Relaxed structures: amorphous Al0.6Ho0.4O1.5 on GaN

The learned potential PET-MAD made the insulator by melting and quenching. DFT then relaxed each cell, the stacks only partly.

A periodic stack with two interfaces, and hydrogen caps where the channel is cut (Al29Ga120H18Ho19N120O81), relaxed in r2SCAN:
387
Lattice="9.5674 5.5237 0 -9.5674 5.5237 0 0 0 46.8676" pbc="T T T"
Ga -1.607 2.746 0.095
Ga -4.804 2.774 0.114
Ga -0.033 5.481 0.077
Ga 3.138 5.505 0.066
Ga 6.31 5.537 0.134
N -0.002 1.744 0.509
N -6.36 7.33 0.546
N -3.125 7.425 0.557
N 0.007 7.36 0.554
N 3.153 7.353 0.633
N 1.577 10.105 0.598
N 1.566 4.542 0.657
N -4.768 4.629 0.656
N -1.618 4.585 0.702
N 4.73 4.568 0.653
N 6.355 7.376 0.707
N 7.861 4.65 0.788
Ga 0.008 1.819 2.542
Ga -6.373 7.359 2.538
Ga -3.177 7.383 2.544
Ga -3.192 1.842 2.636
Ga -4.782 4.615 2.596
Ga -1.602 4.605 2.623
Ga 1.591 4.589 2.599
Ga 4.775 4.591 2.598
Ga 0.005 7.372 2.551
Ga 3.174 7.365 2.585
Ga 1.595 10.122 2.555
Ga 7.962 4.608 2.665
N 0 0 3.237
N -4.784 2.762 3.237
N -1.595 2.762 3.237
N 1.595 2.762 3.237
N 4.784 2.762 3.237
N -6.378 5.524 3.237
N -3.189 5.524 3.237
N 0 5.524 3.237
N 3.189 5.524 3.237
N 6.378 5.524 3.237
N -1.595 8.286 3.237
N 1.595 8.286 3.237
Ga 0 0 5.194
Ga -4.784 2.762 5.194
Ga -1.595 2.762 5.194
Ga 1.595 2.762 5.194
Ga 4.784 2.762 5.194
Ga -6.378 5.524 5.194
Ga -3.189 5.524 5.194
Ga 0 5.524 5.194
Ga 3.189 5.524 5.194
Ga 6.378 5.524 5.194
Ga -1.595 8.286 5.194
Ga 1.595 8.286 5.194
N -3.189 1.841 5.835
N 0 1.841 5.835
N 3.189 1.841 5.835
N -7.973 4.603 5.835
N -4.784 4.603 5.835
N -1.595 4.603 5.835
N 1.595 4.603 5.835
N 4.784 4.603 5.835
N 7.973 4.603 5.835
N -3.189 7.365 5.835
N 0 7.365 5.835
N 3.189 7.365 5.835
Ga -3.189 1.841 7.792
Ga 0 1.841 7.792
Ga 3.189 1.841 7.792
Ga -7.973 4.603 7.792
Ga -4.784 4.603 7.792
Ga -1.595 4.603 7.792
Ga 1.595 4.603 7.792
Ga 4.784 4.603 7.792
Ga 7.973 4.603 7.792
Ga -3.189 7.365 7.792
Ga 0 7.365 7.792
Ga 3.189 7.365 7.792
N 0 0 8.432
N -4.784 2.762 8.432
N -1.595 2.762 8.432
N 1.595 2.762 8.432
N 4.784 2.762 8.432
N -6.378 5.524 8.432
N -3.189 5.524 8.432
N 0 5.524 8.432
N 3.189 5.524 8.432
N 6.378 5.524 8.432
N -1.595 8.286 8.432
N 1.595 8.286 8.432
Ga 0 0 10.389
Ga -4.784 2.762 10.389
Ga -1.595 2.762 10.389
Ga 1.595 2.762 10.389
Ga 4.784 2.762 10.389
Ga -6.378 5.524 10.389
Ga -3.189 5.524 10.389
Ga 0 5.524 10.389
Ga 3.189 5.524 10.389
Ga 6.378 5.524 10.389
Ga -1.595 8.286 10.389
Ga 1.595 8.286 10.389
N -3.189 1.841 11.029
N 0 1.841 11.029
N 3.189 1.841 11.029
N -7.973 4.603 11.029
N -4.784 4.603 11.029
N -1.595 4.603 11.029
N 1.595 4.603 11.029
N 4.784 4.603 11.029
N 7.973 4.603 11.029
N -3.189 7.365 11.029
N 0 7.365 11.029
N 3.189 7.365 11.029
H -3.189 1.841 12.049
H 0 1.841 12.049
H 3.189 1.841 12.049
H -7.973 4.603 12.049
H -1.595 4.603 12.049
H 4.784 4.603 12.049
H -3.189 7.365 12.049
H 0 7.365 12.049
H 3.189 7.365 12.049
H -3.189 1.841 16.009
H 0 1.841 16.009
H 3.189 1.841 16.009
H -7.973 4.603 16.009
H -1.595 4.603 16.009
H 4.784 4.603 16.009
H -3.189 7.365 16.009
H 0 7.365 16.009
H 3.189 7.365 16.009
N -3.189 1.841 17.029
N 0 1.841 17.029
N 3.189 1.841 17.029
N -7.973 4.603 17.029
N -4.784 4.603 17.029
N -1.595 4.603 17.029
N 1.595 4.603 17.029
N 4.784 4.603 17.029
N 7.973 4.603 17.029
N -3.189 7.365 17.029
N 0 7.365 17.029
N 3.189 7.365 17.029
Ga 0 0 17.669
Ga -4.784 2.762 17.669
Ga -1.595 2.762 17.669
Ga 1.595 2.762 17.669
Ga 4.784 2.762 17.669
Ga -6.378 5.524 17.669
Ga -3.189 5.524 17.669
Ga 0 5.524 17.669
Ga 3.189 5.524 17.669
Ga 6.378 5.524 17.669
Ga -1.595 8.286 17.669
Ga 1.595 8.286 17.669
N 0 0 19.626
N -4.784 2.762 19.626
N -1.595 2.762 19.626
N 1.595 2.762 19.626
N 4.784 2.762 19.626
N -6.378 5.524 19.626
N -3.189 5.524 19.626
N 0 5.524 19.626
N 3.189 5.524 19.626
N 6.378 5.524 19.626
N -1.595 8.286 19.626
N 1.595 8.286 19.626
Ga -3.189 1.841 20.266
Ga 0 1.841 20.266
Ga 3.189 1.841 20.266
Ga -7.973 4.603 20.266
Ga -4.784 4.603 20.266
Ga -1.595 4.603 20.266
Ga 1.595 4.603 20.266
Ga 4.784 4.603 20.266
Ga 7.973 4.603 20.266
Ga -3.189 7.365 20.266
Ga 0 7.365 20.266
Ga 3.189 7.365 20.266
N -3.189 1.841 22.223
N 0 1.841 22.223
N 3.189 1.841 22.223
N -7.973 4.603 22.223
N -4.784 4.603 22.223
N -1.595 4.603 22.223
N 1.595 4.603 22.223
N 4.784 4.603 22.223
N 7.973 4.603 22.223
N -3.189 7.365 22.223
N 0 7.365 22.223
N 3.189 7.365 22.223
Ga 0 0 22.863
Ga -4.784 2.762 22.863
Ga -1.595 2.762 22.863
Ga 1.595 2.762 22.863
Ga 4.784 2.762 22.863
Ga -6.378 5.524 22.863
Ga -3.189 5.524 22.863
Ga 0 5.524 22.863
Ga 3.189 5.524 22.863
Ga 6.378 5.524 22.863
Ga -1.595 8.286 22.863
Ga 1.595 8.286 22.863
N 0 0 24.82
N -4.784 2.762 24.82
N -1.595 2.762 24.82
N 1.595 2.762 24.82
N 4.784 2.762 24.82
N -6.378 5.524 24.82
N -3.189 5.524 24.82
N 0 5.524 24.82
N 3.189 5.524 24.82
N 6.378 5.524 24.82
N -1.595 8.286 24.82
N 1.595 8.286 24.82
Ga -3.19 1.844 25.414
Ga 0.016 1.843 25.43
Ga 1.603 10.117 25.432
Ga 3.177 1.852 25.48
Ga -4.773 4.604 25.46
Ga -1.595 4.612 25.472
Ga 1.595 4.604 25.546
Ga 4.78 4.613 25.465
Ga -3.188 7.362 25.473
Ga 0.006 7.365 25.533
Ga 3.185 7.365 25.503
Ga -1.594 10.12 25.458
N 0.049 1.836 27.334
N -3.176 1.871 27.327
N 3.174 1.87 27.441
N -7.918 4.592 27.352
N -4.748 4.607 27.422
N -1.607 4.607 27.436
N 4.805 4.648 27.399
N -3.193 7.35 27.427
N -1.57 10.121 27.407
N 0.024 7.375 27.531
N 3.204 7.389 27.497
N 1.604 4.627 27.559
Ga -1.546 2.731 27.903
Ga -9.515 5.512 27.922
Ga -4.727 2.753 28.021
Ga 4.778 2.789 28
Ga -6.356 5.547 27.97
Ga 6.439 5.581 27.977
Ga -3.18 5.535 28.088
Ga -1.624 8.298 28.139
Ga 1.625 8.343 28.146
Ga 1.575 2.756 28.229
Ga -0.039 5.502 28.209
Ga 3.227 5.548 28.175
O -1.48 2.342 29.692
O -9.177 5.519 29.734
O 4.817 3.053 29.804
O -6.226 5.312 29.823
O 6.336 5.834 29.806
O -4.42 2.888 29.927
O -1.812 8.232 29.936
O 1.253 2.577 29.994
O -0.535 5.52 29.982
O 3.65 5.683 30.002
O 1.685 8.647 30.032
O -3.405 5.471 30.114
Al 5.065 4.706 30.381
Al -0.052 1.551 30.496
Al -4.855 4.499 30.627
Al -7.773 4.849 30.649
Al -2.889 2.074 30.749
Al -1.801 5.003 31.09
Ho -0.1 7.592 31.152
Ho -3.464 7.612 31.363
Ho 3.609 7.343 31.597
O -1.12 0.88 31.801
O -2.338 3.517 31.831
O 5.863 4.185 31.866
O 1.614 6.617 31.875
O -5.675 4.056 32.1
O -8.04 5.684 32.158
O 5.888 6.853 32.181
O -1.779 6.338 32.255
Al 6.951 5.405 32.402
O -0.278 9.175 32.603
Al -0.02 0.056 33.167
O -4.253 7.226 33.327
Al 1.794 6.03 33.479
O 3.526 6.414 33.553
Ho -2.145 2.295 33.895
O 1.201 4.513 33.875
O 7.732 5.388 33.944
Ho -6.392 5.42 33.982
O 0.067 1.726 34.107
O 2.844 2.111 34.277
Al 0.007 8.708 34.303
Al 1.297 2.958 34.502
O 1.098 7.313 34.508
Al 4.487 2.675 34.576
Ho -2.587 6.179 34.589
O 0.87 10.289 34.596
O 4.915 4.352 34.878
O -4.489 5.082 35.023
Al 4.384 6.033 35.02
O -1.476 8.125 35.037
O -1.78 3.993 35.145
O 5.844 6.982 35.355
O -4.252 7.579 36.035
Ho 6.83 4.025 36.076
Al 1.556 7.084 36.201
Ho 0.651 0.728 36.304
O 1.054 2.916 36.284
O 3.129 6.288 36.259
O -6.635 5.705 36.381
Al -4.657 5.903 36.615
O 8.107 5.967 36.651
O 1.113 8.7 36.792
Al -2.013 4.143 36.87
O -2.601 5.796 36.984
Al 6.572 6.754 36.977
O 0.587 5.952 37.077
Al 0.858 4.21 37.44
O -2.986 2.862 37.661
O 5.747 5.368 37.697
Ho -6.848 4.258 38.009
O -0.767 4.144 38.129
O -1.7 8.778 38.134
Al -0.002 9.156 38.128
O -4.805 5.016 38.169
O -8.881 5.242 38.447
O 3.922 7.981 38.352
Ho 3.685 5.747 38.472
Ho -0.935 6.385 38.617
Al -4.261 3.432 38.74
O 2.077 4.224 38.676
O 0.652 7.993 39.249
Ho 6.869 4.496 39.884
O 4.68 4.628 40.181
O 6.608 6.636 40.252
O -6.956 4.172 40.372
O 2.872 6.573 40.414
O -4.084 3.653 40.492
Al 1.863 7.991 40.528
O -0.339 5.619 40.593
Ho -8.9 5.8 40.715
Ho 1.413 4.064 40.75
O 0.079 2.362 40.878
O -0.918 10.091 41.242
Ho -2.018 2.896 41.252
Al -5.477 4.33 41.432
Ho 4.801 6.679 41.511
O -3.492 8.237 41.492
Al 4.55 3.553 41.561
O 2.973 2.832 41.844
O 1.015 7.812 42.015
Al 0.015 6.346 42.191
O -5.163 5.805 42.302
O 3.787 8.599 42.625
O -1.975 4.631 42.732
O -3.098 1.879 42.812
O 4.684 4.875 42.778
O 1.124 5.046 42.767
O -8.277 5.481 42.777
Ho -3.175 6.619 42.966
O -1.132 7.237 43.201
Ho -0.038 9.226 43.242
Ho -6.806 6.803 43.451
Al 3.386 9.022 44.278
Al -1.64 4.508 44.428
Al 1.538 4.521 44.359
Al 4.713 4.645 44.468
Al 6.24 7.432 44.482
O 1.721 2.812 44.877
O 4.937 2.945 44.908
O 1.861 8.375 44.875
O -6.231 5.205 44.962
O -1.94 2.854 45.118
O -0.035 4.966 45.14
O 3.079 5.196 45.066
O -2.869 5.607 45.06
O 5.982 5.758 45.146
O 4.796 8.263 45.119
O -0.657 9.562 45.43
Ga 1.586 8.289 46.682
Ga 1.599 2.708 46.754
Ga -6.374 5.466 46.793
Ga -4.757 8.263 46.761
Ga -1.51 8.441 46.796
Ga -0.105 10.847 46.819
Ga -3.175 5.557 46.859

A periodic stack with two interfaces, and hydrogen caps where the channel is cut (Al29Ga120H18Ho19N120O81), relaxed in r2SCAN:
387
Lattice="9.5674 5.5237 0 -9.5674 5.5237 0 0 0 47.0851" pbc="T T T"
Ga -6.319 5.41 0.009
Ga -3.165 5.493 0.014
Ga 1.629 8.249 0.127
Ga 4.791 8.248 0.123
Ga -1.53 8.266 0.145
Ga 6.455 5.498 0.181
N 0.053 1.856 0.481
N 1.621 4.533 0.491
N -6.33 7.336 0.487
N -1.554 4.577 0.627
N 4.804 4.59 0.631
N -3.128 1.832 0.689
N -4.733 4.552 0.714
N -3.138 7.343 0.696
N 0.043 7.339 0.733
N 3.202 7.283 0.676
N -1.478 10.14 0.674
N 1.622 10.109 0.677
Ga 0.01 1.846 2.508
Ga 3.187 1.842 2.522
Ga 1.597 4.585 2.517
Ga -3.174 1.85 2.616
Ga -7.977 4.606 2.598
Ga -4.777 4.601 2.623
Ga -1.591 4.597 2.572
Ga 4.776 4.602 2.591
Ga 3.188 7.348 2.611
Ga -3.187 7.359 2.615
Ga 0.005 7.358 2.638
Ga -1.564 10.132 2.608
N 0 0 3.237
N -4.784 2.762 3.237
N -1.595 2.762 3.237
N 1.595 2.762 3.237
N 4.784 2.762 3.237
N -6.378 5.524 3.237
N -3.189 5.524 3.237
N 0 5.524 3.237
N 3.189 5.524 3.237
N 6.378 5.524 3.237
N -1.595 8.286 3.237
N 1.595 8.286 3.237
Ga 0 0 5.194
Ga -4.784 2.762 5.194
Ga -1.595 2.762 5.194
Ga 1.595 2.762 5.194
Ga 4.784 2.762 5.194
Ga -6.378 5.524 5.194
Ga -3.189 5.524 5.194
Ga 0 5.524 5.194
Ga 3.189 5.524 5.194
Ga 6.378 5.524 5.194
Ga -1.595 8.286 5.194
Ga 1.595 8.286 5.194
N -3.189 1.841 5.835
N 0 1.841 5.835
N 3.189 1.841 5.835
N -7.973 4.603 5.835
N -4.784 4.603 5.835
N -1.595 4.603 5.835
N 1.595 4.603 5.835
N 4.784 4.603 5.835
N 7.973 4.603 5.835
N -3.189 7.365 5.835
N 0 7.365 5.835
N 3.189 7.365 5.835
Ga -3.189 1.841 7.792
Ga 0 1.841 7.792
Ga 3.189 1.841 7.792
Ga -7.973 4.603 7.792
Ga -4.784 4.603 7.792
Ga -1.595 4.603 7.792
Ga 1.595 4.603 7.792
Ga 4.784 4.603 7.792
Ga 7.973 4.603 7.792
Ga -3.189 7.365 7.792
Ga 0 7.365 7.792
Ga 3.189 7.365 7.792
N 0 0 8.432
N -4.784 2.762 8.432
N -1.595 2.762 8.432
N 1.595 2.762 8.432
N 4.784 2.762 8.432
N -6.378 5.524 8.432
N -3.189 5.524 8.432
N 0 5.524 8.432
N 3.189 5.524 8.432
N 6.378 5.524 8.432
N -1.595 8.286 8.432
N 1.595 8.286 8.432
Ga 0 0 10.389
Ga -4.784 2.762 10.389
Ga -1.595 2.762 10.389
Ga 1.595 2.762 10.389
Ga 4.784 2.762 10.389
Ga -6.378 5.524 10.389
Ga -3.189 5.524 10.389
Ga 0 5.524 10.389
Ga 3.189 5.524 10.389
Ga 6.378 5.524 10.389
Ga -1.595 8.286 10.389
Ga 1.595 8.286 10.389
N -3.189 1.841 11.029
N 0 1.841 11.029
N 3.189 1.841 11.029
N -7.973 4.603 11.029
N -4.784 4.603 11.029
N -1.595 4.603 11.029
N 1.595 4.603 11.029
N 4.784 4.603 11.029
N 7.973 4.603 11.029
N -3.189 7.365 11.029
N 0 7.365 11.029
N 3.189 7.365 11.029
H -3.189 1.841 12.049
H 0 1.841 12.049
H 3.189 1.841 12.049
H -7.973 4.603 12.049
H -1.595 4.603 12.049
H 4.784 4.603 12.049
H -3.189 7.365 12.049
H 0 7.365 12.049
H 3.189 7.365 12.049
H -3.189 1.841 16.009
H 0 1.841 16.009
H 3.189 1.841 16.009
H -7.973 4.603 16.009
H -1.595 4.603 16.009
H 4.784 4.603 16.009
H -3.189 7.365 16.009
H 0 7.365 16.009
H 3.189 7.365 16.009
N -3.189 1.841 17.029
N 0 1.841 17.029
N 3.189 1.841 17.029
N -7.973 4.603 17.029
N -4.784 4.603 17.029
N -1.595 4.603 17.029
N 1.595 4.603 17.029
N 4.784 4.603 17.029
N 7.973 4.603 17.029
N -3.189 7.365 17.029
N 0 7.365 17.029
N 3.189 7.365 17.029
Ga 0 0 17.669
Ga -4.784 2.762 17.669
Ga -1.595 2.762 17.669
Ga 1.595 2.762 17.669
Ga 4.784 2.762 17.669
Ga -6.378 5.524 17.669
Ga -3.189 5.524 17.669
Ga 0 5.524 17.669
Ga 3.189 5.524 17.669
Ga 6.378 5.524 17.669
Ga -1.595 8.286 17.669
Ga 1.595 8.286 17.669
N 0 0 19.626
N -4.784 2.762 19.626
N -1.595 2.762 19.626
N 1.595 2.762 19.626
N 4.784 2.762 19.626
N -6.378 5.524 19.626
N -3.189 5.524 19.626
N 0 5.524 19.626
N 3.189 5.524 19.626
N 6.378 5.524 19.626
N -1.595 8.286 19.626
N 1.595 8.286 19.626
Ga -3.189 1.841 20.266
Ga 0 1.841 20.266
Ga 3.189 1.841 20.266
Ga -7.973 4.603 20.266
Ga -4.784 4.603 20.266
Ga -1.595 4.603 20.266
Ga 1.595 4.603 20.266
Ga 4.784 4.603 20.266
Ga 7.973 4.603 20.266
Ga -3.189 7.365 20.266
Ga 0 7.365 20.266
Ga 3.189 7.365 20.266
N -3.189 1.841 22.223
N 0 1.841 22.223
N 3.189 1.841 22.223
N -7.973 4.603 22.223
N -4.784 4.603 22.223
N -1.595 4.603 22.223
N 1.595 4.603 22.223
N 4.784 4.603 22.223
N 7.973 4.603 22.223
N -3.189 7.365 22.223
N 0 7.365 22.223
N 3.189 7.365 22.223
Ga 0 0 22.863
Ga -4.784 2.762 22.863
Ga -1.595 2.762 22.863
Ga 1.595 2.762 22.863
Ga 4.784 2.762 22.863
Ga -6.378 5.524 22.863
Ga -3.189 5.524 22.863
Ga 0 5.524 22.863
Ga 3.189 5.524 22.863
Ga 6.378 5.524 22.863
Ga -1.595 8.286 22.863
Ga 1.595 8.286 22.863
N 0 0 24.82
N -4.784 2.762 24.82
N -1.595 2.762 24.82
N 1.595 2.762 24.82
N 4.784 2.762 24.82
N -6.378 5.524 24.82
N -3.189 5.524 24.82
N 0 5.524 24.82
N 3.189 5.524 24.82
N 6.378 5.524 24.82
N -1.595 8.286 24.82
N 1.595 8.286 24.82
Ga 3.172 1.846 25.442
Ga -0.004 1.856 25.438
Ga 4.772 4.604 25.433
Ga -1.6 10.117 25.419
Ga 1.593 10.12 25.443
Ga -3.204 1.858 25.477
Ga -4.783 4.607 25.511
Ga -1.599 4.616 25.478
Ga 1.592 4.605 25.484
Ga -3.177 7.359 25.478
Ga -0.004 7.369 25.495
Ga 3.183 7.375 25.496
N 7.922 4.61 27.345
N -0.048 1.891 27.368
N 3.11 1.886 27.382
N -1.62 4.643 27.409
N 4.73 4.615 27.368
N -3.185 7.375 27.429
N 1.54 10.143 27.368
N -4.832 4.639 27.499
N 1.577 4.626 27.472
N -0.042 7.39 27.462
N 3.131 7.394 27.47
N 6.288 7.412 27.461
Ga 6.332 5.542 27.915
Ga 9.502 5.554 27.881
Ga -4.82 8.259 27.932
Ga -1.655 2.796 28.037
Ga -6.461 5.58 28.017
Ga 1.526 2.788 28.08
Ga -0.037 5.555 28.093
Ga 3.171 5.552 28.053
Ga -1.623 8.331 28.109
Ga 1.526 8.344 28.14
Ga -3.192 5.546 28.179
Ga 4.684 8.333 28.188
O -0.327 0.212 29.723
O 4.725 2.781 29.749
O -1.678 3.011 29.843
O 6.348 5.221 29.751
O -6.932 5.817 29.78
O 3.574 5.528 29.946
O 1.083 2.687 30.003
O 0.076 5.45 29.954
O -3.169 5.592 29.99
O 1.465 8.452 29.955
O -1.466 8.624 29.986
O 4.383 8.376 30.09
Al 4.883 4.381 30.386
Al 1.134 0.953 30.474
Al 7.925 4.82 30.494
Al -0.261 3.808 30.585
Al 3.728 6.938 31.038
Ho -6.777 4.2 31.282
Ho -0.063 7.345 31.286
Ho -3.808 7.12 31.419
Ho -3.139 3.671 31.477
O -8.401 5.52 31.903
O 5.323 3.925 31.995
O -4.703 5.215 32.127
O 5.112 6.73 32.063
O 2.375 7.311 32.132
O -0.934 3.954 32.157
O 7.717 5.3 32.173
O -1.938 7.129 32.42
Al 6.014 5.362 32.727
O 0.299 8.527 33.263
O -3.162 3.153 33.559
O -6.334 3.773 33.551
O -6.404 6.739 33.633
Ho -0.136 10.919 33.633
Al -5.437 5.321 33.749
Al 1.916 8.079 33.751
O 0.462 1.951 34.233
Ho -1.182 3.498 34.356
O 5.773 5.696 34.412
Ho 4.733 7.651 34.463
Ho -1.598 7.548 34.593
Al 1.99 1.392 34.91
O -3.666 8.5 35.126
O -1.63 5.461 35.205
O -1.421 10.009 35.196
O -4.65 5.553 35.291
O 2.411 7.346 35.252
O -8.271 5.264 35.477
Al 6.427 4.62 35.657
Al -4.741 7.29 35.868
O -0.127 8.053 36.103
O -1.601 2.386 36.277
O -4.255 2.867 36.312
O -6.491 7.287 36.274
Al 0.009 9.821 36.447
Al 1.37 7.42 36.782
Ho -3.01 4.881 36.877
Al 6.464 7.27 36.984
O 6.094 5.529 37.126
O -3.79 7 37.296
Ho -6.552 5.199 37.39
O 1.556 9.105 37.609
O 8.893 5.238 37.765
O 1.122 6.034 37.762
Ho -0.475 2.051 38.268
O -1.342 4.391 38.386
O -4.7 4.795 38.486
O -2.801 2.116 38.661
O -7.879 6.443 38.811
Al 0.227 5.079 38.897
Ho -4.539 7.128 39.324
Ho 0.506 10.132 39.506
O 0.768 3.399 39.656
Ho 6.545 5.677 39.659
O 3.434 3.173 39.97
Ho -3.179 4.006 40.045
O -2.87 6.15 40.137
O -0.835 0.869 40.165
Al 2.165 1.998 40.264
O 5.956 3.496 40.422
O 0.311 5.745 40.528
O -6.119 6.212 40.702
O 4.59 5.838 40.795
O 2.023 9.155 40.75
O -0.67 9.117 41.035
Al 4.378 4.082 41.139
O -2.943 1.843 41.236
Al 0.588 4.099 41.416
O -4.872 3.622 41.489
Al -6.344 4.66 41.474
Al -1.209 1.83 41.629
Ho -2.26 7.595 41.572
Ho 1.21 7.324 41.767
Al 4.859 7.327 41.828
O 1.285 2.267 41.892
O -1.085 3.605 41.957
Al -0.742 9.963 42.606
O 1.496 4.901 42.715
O 3.998 3.562 42.798
O 3.139 7.4 42.804
O -0.531 0.686 42.861
O -3.323 6.162 42.854
O -0.644 6.879 43.021
O -7.118 5.452 43.072
O -2.352 9.431 43.055
O 5.448 6.647 43.386
O 0.557 9.079 43.425
Al 1.156 1.277 43.482
Al 2.625 4.077 43.769
Ho -1.714 5.043 43.851
Ho -4.915 6.471 44.13
Al 3.851 6.804 44.257
Al 1.845 9.894 44.506
Al -0.06 7.638 44.557
O 1.872 2.65 44.717
Al -2.884 9.317 44.679
Al 6.411 7.09 44.757
O -1.922 2.757 45.132
O 3.169 5.357 45.05
O -8.823 5.679 45.153
O -4.285 8.356 45.246
O -6.196 4.961 45.333
O -3.319 5.496 45.31
O -0.227 5.945 45.306
O 6.67 5.444 45.41
O 1.555 8.234 45.371
O -1.449 8.469 45.39
O 4.827 7.68 45.468
Ga 1.655 2.698 46.772
Ga -9.455 5.529 46.931
Ga -1.585 2.773 46.995
Ga 3.213 5.476 46.987
Ga 0.01 5.541 47.063
Ga -4.679 8.275 47.071
